Relaxed structures: Fm-3m Ni(111) on P3121 AlPO4(0001)

8 cells of Ni(111) on 2 of AlPO4(0001), with [10-1] along [2-1-10]; the film is strained by −0.3% and −0.3% in the plane and +0.3% along its normal. The learned potential PET-MAD placed the film on the substrate, for up to three pairs of terminations. DFT then relaxed up to 6 Å on each side of the interface, with the rest of the substrate held and the rest of the film rigid, and the same atoms of each slab alone.

The interface (Al12Ni48O48P12), relaxed in r2SCAN+rVV10:
120
Lattice="-2.446 4.2365 0 -7.3379 -4.2365 0 0 0 46.08" pbc="T T F"
O -7.253 0.199 6.751
O -1.966 0.262 7.009
O -8.403 -1.627 8.133
O -3.708 -1.406 8.103
P -7.622 -0.267 8.074
Al -0.705 0.899 8.093
P -2.92 -0.179 8.164
O -6.313 -3.398 8.702
O -3.616 1.078 8.71
O -6.568 -0.412 9.197
O -1.594 -0.312 9.241
Al -6.031 -1.939 9.884
Al -3.649 2.307 9.929
O -4.549 -1.753 10.717
O -2.12 2.515 10.725
O -7.143 -2.448 11.158
O -4.676 1.803 11.23
P -6.07 1.966 11.809
P -1.183 1.973 11.797
O -6.548 0.618 12.332
O -1.656 0.618 12.332
O -8.492 -1.275 12.965
O -3.6 -1.275 12.965
Al -7.527 0 13.634
Al -2.635 0 13.634
O -6.046 -2.962 14.303
O -3.6 1.275 14.303
O -6.548 -0.618 14.937
O -1.656 -0.618 14.937
P -6.019 -1.952 15.448
P -3.573 2.284 15.448
O -4.599 -1.743 15.96
O -2.153 2.494 15.96
O -6.88 -2.48 16.593
O -4.434 1.756 16.593
Al -6.021 1.955 17.262
Al -1.129 1.955 17.262
O -6.642 0.482 17.931
O -1.75 0.481 17.931
O -8.421 -1.125 18.565
O -3.529 -1.125 18.565
P -7.529 0 19.076
P -2.638 0 19.076
O -5.975 -3.111 19.587
O -3.529 1.125 19.587
O -6.642 -0.482 20.221
O -1.75 -0.481 20.221
Al -6.021 -1.955 20.89
Al -3.575 2.282 20.89
O -4.434 -1.756 21.559
O -1.988 2.48 21.559
O -7.045 -2.494 22.192
O -4.599 1.743 22.192
P -1.131 1.931 22.701
P -6.012 1.99 22.72
O -1.623 0.577 23.196
O -6.556 0.67 23.286
O -8.517 -1.289 23.844
O -3.59 -1.211 23.839
Al -7.697 0.088 24.457
Al -2.577 0.018 24.553
O -6.444 -2.934 24.913
O -3.391 1.425 25.125
O -1.778 -0.651 25.933
O -6.728 -0.557 25.903
P -6.358 -2.121 26.223
P -3.694 2.225 26.4
O -4.86 -2.135 26.565
O -4.805 1.423 27.131
O -7.274 -2.656 27.26
Al -6.418 0.746 27.366
O -2.55 2.418 27.361
Ni -7.322 -2.522 29.224
Ni -2.451 1.726 29.232
Ni -8.539 -0.386 29.344
Ni -1.24 -0.398 29.341
Ni -4.903 1.702 29.293
Ni -4.905 -2.517 29.43
Ni -6.143 -0.408 29.404
Ni -3.691 -0.42 29.369
Ni -7.348 -3.929 31.299
Ni -8.569 -1.825 31.28
Ni -6.145 -1.825 31.348
Ni -3.668 -1.821 31.334
Ni -4.907 0.295 31.342
Ni -2.45 0.315 31.268
Ni -3.677 2.411 31.302
Ni -7.371 0.292 31.357
Ni -6.147 -3.244 33.331
Ni -7.361 -1.121 33.326
Ni -4.907 -1.119 33.333
Ni -2.46 -1.115 33.313
Ni -6.132 0.999 33.314
Ni -3.674 1.002 33.304
Ni -1.242 0.999 33.294
Ni -2.466 3.114 33.314
Ni -7.352 -2.531 35.322
Ni -4.906 -2.531 35.322
Ni -8.575 -0.412 35.322
Ni -6.129 -0.412 35.322
Ni -3.683 -0.412 35.322
Ni -1.237 -0.412 35.322
Ni -4.906 1.706 35.322
Ni -2.46 1.706 35.322
Ni -7.352 -3.943 37.331
Ni -8.575 -1.825 37.331
Ni -6.129 -1.825 37.331
Ni -3.683 -1.825 37.331
Ni -7.352 0.294 37.331
Ni -4.906 0.294 37.331
Ni -2.46 0.294 37.331
Ni -3.683 2.412 37.331
Ni -6.129 -3.237 39.34
Ni -7.352 -1.118 39.34
Ni -4.906 -1.118 39.34
Ni -2.46 -1.118 39.34
Ni -6.129 1 39.34
Ni -3.683 1 39.34
Ni -1.237 1 39.34
Ni -2.46 3.118 39.34

The strained slab of Fm-3m Ni(111) alone (Ni48), relaxed in r2SCAN+rVV10:
48
Lattice="-2.446 4.2365 0 -7.3379 -4.2365 0 0 0 24" pbc="T T F"
Ni -7.353 -2.534 6.995
Ni -4.907 -2.534 6.995
Ni -8.576 -0.415 6.995
Ni -6.13 -0.415 6.995
Ni -3.684 -0.415 6.995
Ni -1.238 -0.415 6.995
Ni -4.907 1.703 6.995
Ni -2.461 1.703 6.995
Ni -7.357 -3.948 8.983
Ni -8.58 -1.83 8.983
Ni -6.134 -1.83 8.983
Ni -3.688 -1.83 8.983
Ni -7.357 0.288 8.983
Ni -4.911 0.288 8.983
Ni -2.465 0.288 8.983
Ni -3.688 2.406 8.983
Ni -6.132 -3.241 10.986
Ni -7.355 -1.123 10.986
Ni -4.909 -1.123 10.986
Ni -2.463 -1.123 10.986
Ni -6.132 0.995 10.986
Ni -3.686 0.995 10.986
Ni -1.24 0.995 10.986
Ni -2.463 3.114 10.986
Ni -7.354 -2.535 13.005
Ni -4.908 -2.535 13.005
Ni -8.577 -0.416 13.005
Ni -6.131 -0.416 13.005
Ni -3.685 -0.416 13.005
Ni -1.24 -0.416 13.005
Ni -4.908 1.702 13.005
Ni -2.462 1.702 13.005
Ni -7.354 -3.947 15.014
Ni -8.577 -1.829 15.014
Ni -6.131 -1.829 15.014
Ni -3.685 -1.829 15.014
Ni -7.354 0.29 15.014
Ni -4.908 0.29 15.014
Ni -2.463 0.29 15.014
Ni -3.685 2.408 15.014
Ni -6.131 -3.241 17.023
Ni -7.354 -1.122 17.023
Ni -4.908 -1.122 17.023
Ni -2.463 -1.122 17.023
Ni -6.131 0.996 17.023
Ni -3.685 0.996 17.023
Ni -1.24 0.996 17.023
Ni -2.462 3.114 17.023
